Relaxed crystal structures

Ti4Tc4Si7 (I4/mmm), relaxed in r2SCAN:
{"group": "I4/mmm", "cell": {"a": 13.082, "c": 5.102}, "sites": [["Ti", "8h", 0.1323, 0.1323, 0], ["Ti", "8j", 0.3123, 0.5, 0], ["Tc", "16k", 0.1521, 0.6521, 0.25], ["Si", "8i", 0.2784, 0, 0], ["Si", "8j", 0.0901, 0.5, 0], ["Si", "8h", 0.3062, 0.3062, 0], ["Si", "4e", 0, 0, 0.2496]]}

TiTcGe (P-62m), relaxed in r2SCAN:
{"group": "P-62m", "cell": {"a": 6.883, "c": 3.271}, "sites": [["Ti", "3g", 0.5979, 0, 0.5], ["Tc", "3f", 0.2641, 0, 0], ["Ge", "2c", "1/3", "2/3", 0], ["Ge", "1b", 0, 0, 0.5]]}

TiTcSi (P-62m), relaxed in LDA:
{"group": "P-62m", "cell": {"a": 6.694, "c": 3.176}, "sites": [["Ti", "3g", 0.5976, 0, 0.5], ["Tc", "3f", 0.262, 0, 0], ["Si", "2c", "1/3", "2/3", 0], ["Si", "1b", 0, 0, 0.5]]}

TiTcSb (F-43m), relaxed in r2SCAN:
{"group": "F-43m", "cell": {"a": 6.19}, "sites": [["Ti", "4a", 0, 0, 0], ["Sb", "4b", 0.5, 0.5, 0.5], ["Tc", "4c", 0.25, 0.25, 0.25]]}

Ti2TcSi2 (P4/mbm), relaxed in r2SCAN:
{"group": "P4/mbm", "cell": {"a": 6.374, "c": 3.552}, "sites": [["Ti", "4h", 0.1691, 0.6691, 0.5], ["Tc", "2a", 0, 0, 0], ["Si", "4g", 0.3684, 0.8684, 0]]}
